Relaxed crystal structures

Co21Ge2B6 (Fm-3m), relaxed in PBEsol:
{"group": "Fm-3m", "cell": {"a": 10.308}, "sites": [["Co", "4a", 0, 0, 0], ["Co", "32f", 0.3802, 0.3802, 0.3802], ["Co", "48h", 0, 0.1677, 0.1677], ["Ge", "8c", 0.25, 0.25, 0.25], ["B", "24e", 0.2776, 0, 0]]}
